Relaxed structures: Zr2Rh3Ni3

In Zr2Rh3Ni3, a fraction x of the Rh atoms was replaced by Co. Every composition used one cell of 16 atoms with 6 of these sites, and the atoms and the lattice relaxed.

Zr2Rh3Ni3 (Pmmm), spin-polarized, relaxed in PBEsol (VASP):
{"group": "Pmmm", "cell": {"a": 3.833, "b": 3.841, "c": 7.516}, "sites": [["Ni", "1e", 0, 0.5, 0], ["Ni", "2t", 0.5, 0.5, 0.2458], ["Rh", "1b", 0.5, 0, 0], ["Rh", "1d", 0.5, 0, 0.5], ["Rh", "1g", 0, 0.5, 0.5], ["Zr", "2q", 0, 0, 0.2476]]}

Zr2Co3Ni3 (Pmmm), spin-polarized, relaxed in PBEsol (VASP):
{"group": "Pmmm", "cell": {"a": 3.669, "b": 3.733, "c": 7.301}, "sites": [["Co", "1b", 0.5, 0, 0], ["Co", "1d", 0.5, 0, 0.5], ["Co", "1g", 0, 0.5, 0.5], ["Ni", "1e", 0, 0.5, 0], ["Ni", "2t", 0.5, 0.5, 0.2483], ["Zr", "2q", 0, 0, 0.2514]]}
